Relaxed point defects in CsAlSi2Sb4Se12 (P-42c)

Each is one defect in a periodic cell, named by the atoms that it adds and removes. Nearby atoms may have rearranged, and its site needn't be the most stable one. Unless it was free, the lattice is the bulk crystal's, which may come from another functional.

Se in place of one Al atom (Al3Cs4Sb16Se49Si8, charge +1), relaxed in r2SCAN+rVV10:
80
Lattice="0 10.6828 -10.2766 10.6828 0 -10.2766 -10.6828 0 -10.2766" pbc="T T T"
Se 1.648 9.623 -27.329
Al 0 10.68 -25.938
Sb 2.315 7.833 -25.587
Se 4.203 9.423 -24.735
Se -1.083 9.075 -24.517
Cs -0.064 5.463 -23.155
Si -5.403 8.064 -23.056
Se 3.761 6.59 -22.264
Se 1.036 9.064 -22.071
Se 6.314 9.277 -21.737
Se -4.316 9.436 -21.599
Sb 2.557 3.111 -20.947
Sb -2.408 7.842 -20.799
Al 0.002 10.679 -20.64
Sb 2.886 8.304 -20.479
Sb -2.963 2.493 -19.99
Sb -7.719 8.187 -19.994
Se 0.006 0.007 -19.84
Se 1.307 6.483 -19.46
Se -1.275 4.377 -19.397
Se 4.227 4.132 -19.192
Se 6.449 6.526 -19.203
Se -1.609 9.663 -19.197
Se 2.026 1.533 -19.064
Se 8.646 9.162 -19.052
Se -4.053 6.921 -18.98
Si 2.789 5.473 -18.039
Cs 5.161 10.596 -17.974
Si -2.642 5.479 -17.928
Se -1.644 1.059 -17.051
Se 6.55 3.711 -16.935
Se -4.045 4 -16.901
Se -6.641 6.68 -16.904
Se 4.13 6.961 -16.939
Se 1.534 9.608 -16.726
Se 1.452 4.393 -16.522
Se 9.226 6.281 -16.527
Se -1.208 6.518 -16.496
Sb 2.997 2.452 -15.721
Sb 7.683 8.226 -15.73
Sb -2.781 8.397 -15.595
Sb -2.315 2.849 -15.308
Sb 8.283 2.89 -15.157
Sb 2.4 7.784 -15.157
Al 0 10.679 -15.23
Se -4.197 1.249 -14.459
Se 6.493 1.229 -14.218
Se 1.083 1.597 -14.232
Se 4.189 9.449 -14.223
Se -6.726 4.046 -14.072
Se -3.952 6.63 -14.069
Se 3.939 4.018 -13.821
Se 6.744 6.663 -13.824
Se -1.016 9.029 -13.829
Si -5.247 2.683 -13.012
Si -5.431 7.991 -13.008
Cs 0.059 5.22 -12.871
Si 5.404 2.617 -12.776
Se -3.762 4.084 -11.984
Se -1.031 1.614 -11.791
Se 6.932 3.984 -11.712
Se 3.75 6.698 -11.718
Se -6.314 1.401 -11.464
Se 4.319 1.247 -11.318
Se 9.606 1.398 -11.212
Se 1.082 9.292 -11.214
Sb -2.551 7.578 -10.652
Sb 2.405 2.835 -10.525
Sb -2.885 2.369 -10.201
Se -1.306 4.186 -9.177
Se 1.272 6.307 -9.124
Se 1.614 1.011 -8.922
Se 4.049 3.76 -8.705
Si -2.795 5.198 -7.764
Cs -5.161 0.08 -7.694
Si 2.638 5.203 -7.656
Se -1.541 1.059 -6.446
Se 1.206 4.162 -6.223
Sb 2.78 2.284 -5.322
Se 1.017 1.65 -3.554

Se in place of one Si atom (Al4Cs4Sb16Se49Si7, charge +2), loosely relaxed in r2SCAN+rVV10:
80
Lattice="0 10.6828 -10.2766 10.6828 0 -10.2766 -10.6828 0 -10.2766" pbc="T T T"
Se 1.655 9.567 -27.146
Al 0 10.622 -25.803
Sb 2.434 7.755 -25.5
Se 4.311 9.395 -24.669
Se -0.975 9.037 -24.297
Cs -0.079 5.324 -23.256
Se 4.024 6.646 -22.124
Se 1.117 8.942 -21.769
Se -4.319 9.389 -21.693
Se 6.477 9.402 -21.73
Sb 2.164 2.806 -20.931
Sb -2.41 7.845 -20.832
Sb 3.329 8.406 -20.375
Sb -7.803 8.256 -20.318
Sb -2.752 2.404 -20.2
Se 1.087 7.187 -19.977
Se -1.089 4.303 -19.444
Se 1.558 1.017 -19.222
Se -1.702 9.674 -19.166
Se 3.684 3.981 -19.085
Se 9.068 9.487 -19.126
Se -3.958 6.77 -19.03
Se 6.485 6.846 -18.977
Cs -5.283 10.552 -18.062
Si -7.962 5.32 -17.984
Se 2.086 5.324 -17.962
Si 7.881 5.35 -17.976
Si -2.5 5.357 -17.988
Se 6.48 3.861 -16.966
Se -3.96 3.949 -16.93
Se 3.712 6.665 -16.865
Se -6.553 6.776 -16.937
Se -1.688 1.023 -16.81
Se 1.552 9.636 -16.768
Se -1.084 6.426 -16.554
Se 9.328 6.373 -16.532
Se 1.136 3.581 -16.072
Sb -2.755 8.306 -15.779
Sb 3.287 2.259 -15.604
Sb 7.819 8.297 -15.621
Sb 8.219 2.958 -15.213
Sb -2.409 2.846 -15.144
Sb 2.19 7.874 -15.043
Se 4.268 9.302 -14.383
Se -4.333 1.311 -14.277
Se 6.461 1.278 -14.25
Se 1.1 1.723 -14.204
Se -3.777 6.629 -14.04
Se -1.127 9.175 -14.027
Se -6.825 4.111 -13.916
Se 6.834 6.591 -13.904
Se 3.989 4.02 -13.846
Si -5.215 8.022 -12.972
Si 5.327 7.946 -12.858
Si -5.367 2.756 -12.828
Si 5.443 2.655 -12.734
Cs -0.067 5.346 -12.709
Se -3.859 4.119 -11.785
Se 3.897 6.562 -11.763
Se 9.528 1.489 -11.68
Se -0.996 1.642 -11.679
Se 6.871 4.062 -11.658
Se 1.06 8.952 -11.711
Se 4.306 1.275 -11.308
Se -6.414 1.408 -11.289
Sb 2.429 2.908 -10.481
Sb -2.464 7.712 -10.475
Al -0.044 10.553 -10.305
Al -0.016 0.068 -10.17
Sb -2.87 2.411 -10.068
Se -1.354 4.332 -9.15
Se 1.311 6.366 -9.166
Se 1.677 1.07 -8.848
Se 4.122 3.855 -8.744
Cs 5.424 0.138 -7.604
Se -1.593 1.205 -6.574
Se 1.302 4.277 -6.256
Sb 2.879 2.403 -5.37
Al -0.032 0.12 -5.119
Se 1.05 1.727 -3.705

Se in place of one Si atom (Al4Cs4Sb16Se49Si7, charge +1, atomic moments summing to 0.7 μB), relaxed in r2SCAN+rVV10:
80
Lattice="0 10.6828 -10.2766 10.6828 0 -10.2766 -10.6828 0 -10.2766" pbc="T T T"
Se 1.586 9.471 -27.072
Al 0.01 10.542 -25.629
Sb 2.526 7.748 -25.425
Se 4.45 9.391 -24.714
Se -1.057 8.907 -24.24
Cs -0.04 5.288 -23.263
Se 3.997 6.715 -22.127
Se 1.29 9.402 -22.126
Se -4.332 9.34 -21.714
Se 6.552 9.428 -21.72
Sb 2.151 2.779 -20.867
Sb -2.34 7.835 -20.909
Sb 3.017 8.44 -20.429
Sb -7.802 8.245 -20.328
Se 1.091 6.835 -20.037
Se -1.084 4.263 -19.433
Se -1.616 9.726 -19.336
Se 1.602 0.971 -19.147
Se -3.889 6.79 -19.054
Se 9.054 9.508 -19.061
Se 3.718 3.949 -19.04
Se 6.449 6.855 -18.977
Cs -5.278 10.555 -18.07
Si -7.95 5.34 -17.98
Si -2.481 5.346 -17.988
Si 7.836 5.357 -17.971
Se 2.116 5.288 -17.917
Se 6.461 3.848 -16.956
Se -3.927 3.934 -16.913
Se -6.527 6.786 -16.945
Se 1.599 9.665 -16.853
Se 3.75 6.648 -16.839
Se -1.636 0.992 -16.67
Se -1.075 6.41 -16.539
Se 9.285 6.379 -16.534
Se 1.183 3.74 -16.049
Sb -2.756 8.273 -15.753
Sb 7.763 8.296 -15.634
Sb 3.125 2.164 -15.525
Sb 8.251 2.945 -15.252
Sb -2.385 2.862 -15.077
Sb 2.171 7.906 -15.094
Se 4.227 9.345 -14.378
Se -4.37 1.359 -14.272
Se 6.543 1.263 -14.238
Se -1.076 9.181 -14.067
Se -3.72 6.615 -13.963
Se 6.699 6.561 -13.996
Se 1.206 1.429 -13.925
Se -6.902 4.12 -13.874
Se 3.989 3.952 -13.845
Si 5.275 7.938 -12.887
Si -5.17 8.038 -12.922
Si 5.505 2.651 -12.752
Si -5.433 2.76 -12.805
Cs -0.034 5.384 -12.698
Se 3.826 6.553 -11.813
Se -1.082 1.806 -11.742
Se 6.937 4.088 -11.705
Se -4.02 4.157 -11.695
Se 1.033 8.977 -11.67
Se 9.591 1.495 -11.637
Se -6.471 1.347 -11.317
Se 4.423 1.295 -11.264
Sb 2.514 2.947 -10.536
Al 0.025 0.174 -10.376
Sb -2.449 7.725 -10.426
Al -0.04 10.558 -10.225
Sb -2.928 2.429 -10.061
Sb 7.916 2.408 -9.943
Se -1.406 4.346 -9.152
Se 1.311 6.36 -9.166
Se 1.574 1.226 -8.895
Se 4.142 3.875 -8.72
Cs 5.383 0.074 -7.627
Se -1.631 1.172 -6.637
Se 1.299 4.318 -6.256
Sb 2.871 2.433 -5.384
Al -0.031 0.105 -5.216
Se 1.026 1.69 -3.769

Se in place of one Sb atom (Al4Cs4Sb15Se49Si8, charge +1), loosely relaxed in r2SCAN+rVV10:
80
Lattice="0 10.6828 -10.2766 10.6828 0 -10.2766 -10.6828 0 -10.2766" pbc="T T T"
Se 1.503 9.478 -27.083
Sb 2.328 7.709 -25.421
Se 4.173 9.359 -24.568
Se -1.216 9.523 -24.164
Cs -0.072 5.106 -23.105
Si -5.323 8.028 -23.119
Si 5.289 7.989 -23.124
Se 0.636 8.824 -22.43
Se 3.734 6.557 -22.136
Se 6.3 9.319 -21.574
Se -4.258 9.387 -21.634
Sb 2.394 2.877 -20.779
Sb -2.47 7.68 -20.792
Al -0.101 10.549 -20.817
Se 2.633 8.119 -20.647
Al 0.034 0.019 -20.46
Sb -7.741 8.245 -20.245
Se 1.256 6.524 -19.556
Se -1.336 4.358 -19.39
Se -1.557 9.505 -19.247
Se 1.677 1.104 -19.077
Se 4.096 4.009 -19.135
Se 9.03 9.636 -19.126
Se -4.155 6.849 -18.97
Se 6.719 6.833 -18.946
Si 2.741 5.476 -18.067
Cs -5.315 10.638 -17.964
Cs 5.262 10.596 -18.047
Si -2.748 5.402 -17.921
Si 8.111 5.365 -17.908
Se 4.099 6.948 -17.006
Se 6.681 3.92 -16.886
Se -6.664 6.678 -16.856
Se -1.565 1.229 -16.804
Se -4.112 3.931 -16.843
Se 1.587 9.6 -16.792
Se 1.334 4.425 -16.606
Se -1.327 6.471 -16.483
Se 9.523 6.414 -16.407
Sb 2.97 2.54 -15.781
Sb -2.914 8.343 -15.597
Sb 7.898 8.289 -15.625
Al 0.09 0.149 -15.456
Al -0.003 10.655 -15.356
Sb 8.337 2.825 -15.18
Sb 2.434 7.818 -15.173
Sb -2.4 2.975 -15.12
Se 6.405 1.281 -14.354
Se -4.24 1.326 -14.263
Se 4.321 9.417 -14.328
Se 1.21 1.748 -14.096
Se 3.961 4.159 -13.981
Se -6.789 4.049 -13.858
Se -3.916 6.614 -13.886
Se 6.861 6.652 -13.908
Se -1.092 9.052 -13.943
Si 5.384 2.731 -12.91
Si -5.31 2.693 -12.777
Cs 0.073 5.402 -12.817
Se 6.851 4.097 -11.812
Se 3.914 6.613 -11.779
Se -1.099 1.708 -11.704
Se -3.891 4.115 -11.683
Se 9.601 1.622 -11.591
Se 1.149 9.099 -11.584
Se 4.328 1.317 -11.475
Se -6.375 1.297 -11.312
Sb 2.388 2.794 -10.583
Sb -2.372 7.821 -10.504
Sb -2.85 2.425 -9.967
Sb 7.777 2.446 -9.998
Se 1.705 0.714 -9.217
Se 1.336 6.327 -9.19
Se -1.216 4.293 -9.135
Se 4.028 3.706 -8.742
Si 2.664 5.212 -7.694
Se -1.577 1.03 -6.55
Se 1.27 4.101 -6.253
Sb 2.91 2.31 -5.308
Se 1.087 1.576 -3.668

Cs in place of one Se atom (Al4Cs5Sb16Se47Si8, charge +1), relaxed in r2SCAN+rVV10:
80
Lattice="0 10.6828 -10.2766 10.6828 0 -10.2766 -10.6828 0 -10.2766" pbc="T T T"
Se 1.7 9.384 -27.207
Al 0.019 10.511 -25.966
Sb 2.392 7.823 -25.276
Se 4.307 9.474 -24.584
Se -1.241 9.141 -24.484
Cs -0.153 5.422 -23.161
Si 5.371 8.109 -23.087
Se 3.909 6.675 -22.087
Se 1.046 9.086 -22.116
Se -4.351 9.251 -21.658
Se 6.463 9.48 -21.6
Sb 2.392 2.973 -20.889
Sb -2.342 7.824 -20.775
Sb 2.812 8.365 -20.414
Sb -6.955 7.41 -19.709
Se 1.229 6.467 -19.543
Al -0.628 0.671 -19.413
Se -1.364 4.309 -19.336
Se -1.596 9.737 -19.274
Se 4.1 4.022 -19.228
Se 9.778 8.983 -19.228
Se 1.699 1.178 -19.141
Se 6.639 6.785 -19.137
Se -3.901 6.963 -18.843
Si 2.683 5.418 -18.123
Cs 5.055 10.597 -17.96
Cs -5.233 10.675 -17.996
Si -2.537 5.49 -17.789
Se -1.752 0.837 -17.148
Se 4.06 6.899 -17.06
Se 6.587 3.823 -17.039
Se -6.658 6.672 -16.753
Se -4.032 4.124 -16.706
Se 1.35 4.293 -16.653
Se 1.505 9.67 -16.733
Se 9.361 6.332 -16.584
Se -1.113 6.502 -16.321
Sb 2.913 2.347 -15.865
Sb 7.703 8.21 -15.852
Sb -2.771 8.362 -15.525
Sb -2.324 2.776 -15.314
Sb 2.389 7.764 -15.254
Sb 8.264 2.972 -15.22
Se -4.26 1.24 -14.422
Se 0.99 1.559 -14.359
Se 4.256 9.377 -14.352
Se 6.45 1.36 -14.268
Se 3.761 4.005 -14.022
Se 6.76 6.586 -14.041
Se -6.791 4.057 -13.92
Se -3.867 6.688 -13.854
Se -1.031 9.11 -13.786
Si -5.284 2.683 -12.935
Si 5.293 2.759 -12.884
Cs 0.079 5.09 -12.9
Si 5.282 7.9 -12.908
Se 3.687 6.574 -12.001
Se -1.064 1.65 -11.861
Se -3.799 4.072 -11.92
Se 6.674 4.268 -11.828
Cs 1.683 9.571 -11.632
Se 4.326 1.347 -11.377
Se -6.356 1.353 -11.388
Se 9.14 1.498 -11.144
Sb -2.397 7.73 -10.661
Al 0.012 0.058 -10.455
Sb 2.474 2.949 -10.419
Sb -2.851 2.356 -10.169
Sb 7.328 2.766 -9.82
Se -1.261 4.212 -9.241
Se 1.41 6.188 -9.158
Se 1.565 1.06 -8.958
Se 4.091 3.605 -8.483
Si -2.684 5.285 -7.812
Si 2.683 5.18 -7.595
Se -1.585 1.08 -6.456
Se 1.215 4.173 -6.124
Sb 2.755 2.307 -5.218
Al -0.04 0.051 -4.962
Se 0.916 1.684 -3.495

Cs in place of one Se atom (Al4Cs5Sb16Se47Si8, charge +3), relaxed in r2SCAN+rVV10:
80
Lattice="0 10.6828 -10.2766 10.6828 0 -10.2766 -10.6828 0 -10.2766" pbc="T T T"
Se 1.853 9.526 -27.304
Al 0.079 10.566 -26.067
Sb 2.411 7.857 -25.437
Se -1.063 9.112 -24.574
Se 4.299 9.454 -24.649
Cs -0.123 5.422 -23.155
Si -5.282 7.948 -23.114
Si 5.333 8.082 -23.12
Se 3.87 6.642 -22.145
Se 1.013 9.046 -22.122
Se -4.266 9.403 -21.675
Se 6.419 9.475 -21.651
Sb 2.424 3.002 -20.926
Sb -2.366 7.865 -20.78
Sb 2.81 8.324 -20.447
Se 1.218 6.449 -19.569
Al -0.615 0.642 -19.491
Sb -6.822 7.62 -19.503
Se -1.505 4.401 -19.402
Se 9.809 8.955 -19.318
Se 1.695 1.205 -19.192
Se 4.106 4.023 -19.229
Se -1.605 9.725 -19.234
Se 6.636 6.828 -19.129
Se -4.007 7.132 -18.8
Si 2.669 5.417 -18.144
Cs 5.071 10.527 -17.987
Si -2.703 5.471 -17.811
Se -1.742 0.807 -17.22
Se 4.058 6.874 -17.056
Se 6.617 3.881 -17.046
Se -6.574 6.512 -16.789
Se -4.114 4.043 -16.734
Se 1.292 4.337 -16.684
Se 1.5 9.622 -16.701
Se 9.395 6.345 -16.586
Se -1.248 6.574 -16.466
Sb 2.911 2.475 -15.856
Sb 7.763 8.22 -15.84
Sb -2.838 8.432 -15.508
Sb -2.33 2.733 -15.377
Sb 2.373 7.695 -15.27
Sb 8.244 2.99 -15.204
Se -4.248 1.19 -14.461
Se 0.997 1.58 -14.397
Se 6.365 1.406 -14.323
Se 4.233 9.29 -14.28
Se -6.782 4.016 -13.964
Se 3.723 4.123 -13.98
Se 6.861 6.617 -13.961
Se -3.91 6.681 -13.917
Se -1.043 9.073 -13.79
Si -5.245 2.662 -12.976
Cs -0.023 5.09 -12.984
Si 5.234 2.796 -12.909
Se -3.757 4.076 -11.998
Se -1.018 1.63 -11.851
Se 6.658 4.241 -11.833
Cs 1.681 9.566 -11.677
Se 3.931 6.606 -11.646
Se 4.249 1.334 -11.459
Se -6.321 1.372 -11.401
Se 9.151 1.508 -11.199
Sb -2.442 7.727 -10.71
Sb 2.391 2.863 -10.472
Al 0.011 0.011 -10.435
Sb -2.784 2.435 -10.193
Sb 7.313 2.702 -9.869
Se -1.221 4.333 -9.296
Se 1.604 6.27 -9.114
Se 1.598 0.982 -8.95
Se 4.074 3.57 -8.571
Si -2.663 5.338 -7.831
Cs -5.119 0.309 -7.676
Si 2.663 5.023 -7.545
Se -1.569 1.106 -6.44
Se 1.184 4.064 -6.144
Sb 2.771 2.214 -5.201
Al -0.055 0.029 -4.946
Se 0.929 1.66 -3.484

Cs in place of one Se atom (Al4Cs5Sb16Se47Si8, charge -1), relaxed in r2SCAN+rVV10:
80
Lattice="0 10.6828 -10.2766 10.6828 0 -10.2766 -10.6828 0 -10.2766" pbc="T T T"
Se 1.549 9.608 -26.91
Al -0.012 10.678 -25.419
Sb 2.459 7.816 -25.327
Se 4.444 9.348 -24.621
Se -1.267 9.008 -24.245
Cs 0.08 5.234 -23.268
Si 5.36 7.98 -23.005
Se 0.942 8.959 -22.14
Se 3.866 6.692 -21.919
Se -4.477 9.373 -21.711
Se 6.524 9.365 -21.598
Sb -2.561 7.797 -20.97
Sb 3.271 9.099 -20.956
Al 0.022 0.077 -20.472
Sb 2.47 3.096 -20.41
Sb -7.829 8.276 -20.312
Se -1.724 9.699 -19.424
Se -1.205 4.235 -19.318
Cs 0.767 7.192 -19.189
Se 6.624 6.82 -19.057
Se 9.058 9.703 -19.082
Se 1.573 1.124 -19.018
Se -4.035 6.806 -19.014
Se 4.407 3.338 -18.706
Si 2.656 4.692 -18.024
Si 8.006 5.377 -17.967
Cs -5.361 10.512 -17.978
Si -2.665 5.321 -17.949
Se 3.809 6.599 -17.191
Se -4.093 3.884 -16.912
Se -6.668 6.792 -16.918
Se 1.616 9.622 -16.911
Se 6.681 3.999 -16.732
Se -1.527 1.159 -16.601
Se 9.396 6.528 -16.552
Se -1.289 6.335 -16.426
Se 1.371 3.883 -16.269
Sb 7.691 8.344 -15.75
Sb -2.911 8.243 -15.581
Al -0.013 10.659 -15.511
Sb 3.015 2.116 -15.388
Sb 2.306 7.67 -15.363
Sb -2.518 2.924 -15.036
Se 4.116 9.325 -14.454
Se -4.437 1.315 -14.334
Se 6.619 1.342 -14.218
Se 4.038 4.068 -13.969
Se 6.651 6.633 -14.042
Se -1.054 9.089 -14.043
Se -6.913 4.097 -13.925
Se -3.78 6.593 -13.784
Se 1.23 1.433 -13.663
Si 5.188 7.981 -12.951
Si 5.588 2.856 -12.851
Si -5.543 2.631 -12.808
Cs -0.045 5.376 -12.805
Se -1.295 1.76 -11.816
Se 7.063 4.261 -11.811
Se 3.76 6.587 -11.831
Se -4.151 4.076 -11.703
Se 9.673 1.678 -11.645
Se 1.057 9.134 -11.631
Se -6.623 1.205 -11.475
Se 4.545 1.498 -11.351
Sb 2.488 2.972 -10.686
Al -0.097 0.052 -10.627
Sb -2.26 7.808 -10.427
Sb 7.832 2.463 -10.061
Sb -3.062 2.387 -10.043
Se 1.606 1.042 -9.231
Se -1.381 4.22 -9.183
Se 1.232 6.398 -9.197
Se 4.017 3.891 -8.77
Cs 5.331 0.031 -7.734
Si 2.618 5.347 -7.714
Se -1.609 1.061 -6.65
Se 1.215 4.251 -6.289
Sb 2.861 2.412 -5.418
Sb -2.197 2.873 -4.937
Se 1.046 1.576 -3.815

Cs in place of one Se atom (Al4Cs5Sb16Se47Si8, charge -3), loosely relaxed in r2SCAN+rVV10:
80
Lattice="0 10.6828 -10.2766 10.6828 0 -10.2766 -10.6828 0 -10.2766" pbc="T T T"
Se 1.669 9.667 -26.945
Sb 2.447 7.823 -25.333
Se 4.384 9.376 -24.493
Se -1.126 9.076 -24.28
Cs -0.08 5.335 -23.147
Si -5.22 8.105 -23.127
Se 4.058 6.646 -21.968
Se 1.134 9.056 -21.885
Se 6.695 9.485 -21.702
Se -4.092 9.435 -21.6
Sb 2.387 2.87 -20.827
Sb -2.325 7.748 -20.79
Al 10.584 10.499 -20.419
Al 0.039 10.634 -20.428
Sb 2.896 8.2 -20.211
Sb -7.969 8.516 -20.098
Se 1.333 6.222 -19.569
Se -1.298 4.216 -19.404
Se 1.603 1.057 -19.203
Se -4.133 6.73 -19.188
Se 4.076 3.76 -19.074
Se -1.485 9.43 -19.033
Se 6.57 6.979 -18.876
Se 9.031 9.606 -18.855
Si -2.809 5.277 -18.057
Si 2.709 5.279 -17.963
Si -8 5.437 -17.989
Si 7.837 5.483 -17.953
Cs 5.431 10.512 -17.978
Cs -5.433 10.651 -18.015
Se -4.139 3.785 -16.948
Se 6.46 3.994 -16.85
Se 3.97 6.804 -16.875
Se -6.589 6.815 -16.831
Se 1.636 9.676 -16.813
Se -1.476 1.26 -16.736
Se -1.445 6.372 -16.598
Se 1.39 4.143 -16.468
Se 9.373 6.282 -16.435
Sb 1.605 7.191 -15.867
Sb -3.117 8.208 -15.801
Sb 7.722 8.197 -15.65
Sb 2.976 2.236 -15.509
Al -0.016 0.039 -15.288
Sb 8.208 2.985 -15.254
Sb -2.378 3.059 -15.15
Se 4.858 9.351 -14.581
Se -4.152 1.324 -14.341
Se 6.458 1.305 -14.255
Se -1.324 9.252 -14.302
Se 1.104 1.615 -13.857
Se -6.855 3.993 -13.918
Se -3.792 6.596 -13.87
Se 3.897 4.052 -13.836
Se 6.922 6.567 -13.737
Cs 1.842 9.519 -13.076
Si -5.342 2.616 -12.891
Si 5.38 2.679 -12.794
Cs -0.042 5.176 -12.715
Si -5.15 8.038 -12.73
Se 3.82 6.936 -11.751
Se -3.977 4.028 -11.728
Se 6.833 4.031 -11.679
Se 9.711 1.581 -11.624
Se -6.444 1.203 -11.456
Se -1.126 1.551 -11.514
Se 4.299 1.296 -11.31
Sb -1.648 8.318 -10.819
Sb 2.392 2.899 -10.541
Sb 7.869 2.278 -10.012
Sb -2.956 2.412 -9.919
Se -1.438 4.34 -9.136
Se 1.248 6.518 -9.116
Se 1.706 1.092 -8.848
Se 4.05 3.988 -8.818
Se -1.878 1.219 -6.768
Se 1.32 4.318 -6.268
Al -0.2 0.085 -5.518
Sb 2.851 2.377 -5.473
Se 0.761 1.811 -4.066

Cs in place of one Se atom (Al4Cs5Sb16Se47Si8, charge +2, atomic moments summing to 0.5 μB), relaxed in r2SCAN+rVV10:
80
Lattice="0 10.6828 -10.2766 10.6828 0 -10.2766 -10.6828 0 -10.2766" pbc="T T T"
Se 1.747 9.43 -27.232
Al 0.034 10.525 -25.987
Sb 2.408 7.814 -25.347
Se 4.311 9.452 -24.615
Se -1.179 9.118 -24.503
Cs -0.152 5.426 -23.143
Si 5.362 8.091 -23.099
Se 3.901 6.655 -22.106
Se 1.048 9.071 -22.122
Se -4.343 9.285 -21.647
Se 6.444 9.476 -21.619
Sb 2.401 2.972 -20.889
Sb -2.373 7.814 -20.749
Sb 2.82 8.345 -20.427
Sb -6.945 7.527 -19.735
Se 1.229 6.459 -19.553
Al -0.627 0.654 -19.424
Se -1.398 4.346 -19.356
Se 9.785 8.966 -19.257
Se -1.595 9.723 -19.265
Se 4.1 4.016 -19.223
Se 1.698 1.174 -19.147
Se 6.63 6.799 -19.128
Se -3.927 7.016 -18.782
Si 2.68 5.417 -18.128
Cs 5.065 10.587 -17.977
Si -2.571 5.482 -17.779
Se -1.754 0.817 -17.159
Se 4.057 6.9 -17.063
Se 6.59 3.842 -17.039
Se -4.041 4.085 -16.711
Se 1.334 4.305 -16.66
Se -6.606 6.561 -16.686
Se 1.495 9.663 -16.726
Se 9.364 6.333 -16.573
Se -1.138 6.51 -16.341
Sb 2.911 2.382 -15.867
Sb 7.723 8.218 -15.847
Sb -2.793 8.368 -15.529
Sb -2.325 2.747 -15.314
Sb 2.372 7.746 -15.275
Sb 8.25 2.976 -15.212
Se -4.265 1.212 -14.426
Se 0.996 1.563 -14.366
Se 6.427 1.366 -14.27
Se 4.234 9.358 -14.335
Se 3.758 4.036 -14.015
Se 6.773 6.595 -14.02
Se -6.799 4.027 -13.906
Se -3.873 6.677 -13.87
Se -1.047 9.101 -13.791
Si -5.275 2.659 -12.932
Si 5.278 2.77 -12.887
Cs 0.042 5.09 -12.926
Si 5.313 7.925 -12.898
Se -1.044 1.643 -11.854
Se -3.789 4.064 -11.94
Se 3.733 6.583 -11.91
Se 6.674 4.26 -11.828
Cs 1.639 9.61 -11.696
Se -6.34 1.349 -11.365
Se 4.3 1.352 -11.386
Se 9.144 1.497 -11.15
Sb -2.422 7.727 -10.675
Al 0.018 0.035 -10.453
Sb 2.445 2.925 -10.434
Sb -2.819 2.385 -10.171
Sb 7.332 2.754 -9.828
Se -1.247 4.262 -9.254
Se 1.494 6.24 -9.101
Se 1.585 1.032 -8.957
Se 4.079 3.635 -8.507
Si -2.684 5.303 -7.813
Cs -5.155 0.103 -7.673
Si 2.66 5.12 -7.508
Se -1.589 1.091 -6.455
Se 1.175 4.115 -6.114
Sb 2.756 2.267 -5.192
Al -0.059 0.046 -4.961
Se 0.9 1.681 -3.491

Cs in place of one Se atom (Al4Cs5Sb16Se47Si8, charge +4, atomic moments summing to 0.6 μB), relaxed in r2SCAN+rVV10:
80
Lattice="0 10.6828 -10.2766 10.6828 0 -10.2766 -10.6828 0 -10.2766" pbc="T T T"
Se 1.726 9.451 -27.335
Al 0.042 10.553 -26.022
Sb 2.413 7.848 -25.436
Se 4.288 9.492 -24.692
Se -1.121 9.115 -24.532
Cs -0.101 5.457 -23.173
Si 5.3 8.139 -23.127
Se 3.859 6.677 -22.16
Se 0.995 9.049 -22.114
Se -4.251 9.363 -21.684
Se 6.376 9.539 -21.642
Sb 2.443 3.005 -20.925
Sb -2.334 7.856 -20.778
Sb 2.776 8.319 -20.43
Se 1.204 6.414 -19.582
Sb -6.75 7.604 -19.528
Al -0.601 0.665 -19.39
Se -1.499 4.311 -19.384
Se 9.852 8.948 -19.338
Se 1.711 1.2 -19.175
Se 4.122 4.025 -19.235
Se 6.595 6.821 -19.201
Se -1.615 9.735 -19.234
Se -3.97 7.096 -18.794
Si 2.67 5.406 -18.153
Cs 5.025 10.53 -17.959
Si -2.686 5.421 -17.8
Se -1.769 0.785 -17.181
Se 6.639 3.92 -17.077
Se 4.055 6.872 -17.073
Se -6.556 6.531 -16.762
Se -4.118 4.035 -16.697
Se 1.3 4.314 -16.695
Se 9.387 6.453 -16.69
Se 1.503 9.631 -16.695
Se -1.232 6.531 -16.455
Sb 2.929 2.465 -15.87
Sb 7.709 8.243 -15.814
Sb -2.811 8.415 -15.525
Sb -2.354 2.715 -15.33
Sb 2.375 7.69 -15.278
Sb 8.264 3.012 -15.233
Se -4.281 1.172 -14.456
Se 1.037 1.543 -14.389
Se 6.391 1.422 -14.338
Se 4.247 9.266 -14.278
Se 3.741 4.122 -14.002
Se 6.862 6.573 -13.981
Se -6.798 4.024 -13.933
Se -3.888 6.73 -13.848
Se -1.033 9.07 -13.801
Si -5.262 2.65 -12.971
Cs 0.033 5.082 -13
Si 5.248 2.802 -12.921
Si 5.416 7.91 -12.847
Se -3.746 4.068 -12.042
Se -1 1.64 -11.865
Se 6.709 4.215 -11.836
Cs 1.701 9.559 -11.67
Se 3.961 6.563 -11.648
Se 4.251 1.356 -11.46
Se -6.312 1.364 -11.382
Se 9.075 1.363 -11.128
Sb -2.491 7.782 -10.733
Al 0.007 0.023 -10.43
Sb 2.397 2.884 -10.449
Sb -2.762 2.463 -10.215
Sb 7.246 2.68 -9.842
Se -1.205 4.389 -9.356
Se 1.656 6.284 -9.116
Se 1.592 0.995 -8.944
Se 4.074 3.566 -8.531
Si -2.658 5.365 -7.889
Cs -5.08 0.32 -7.703
Si 2.679 5.044 -7.521
Se -1.557 1.122 -6.459
Se 1.166 4.117 -6.134
Sb 2.732 2.25 -5.184
Al -0.057 0.044 -4.949
Se 0.893 1.676 -3.468
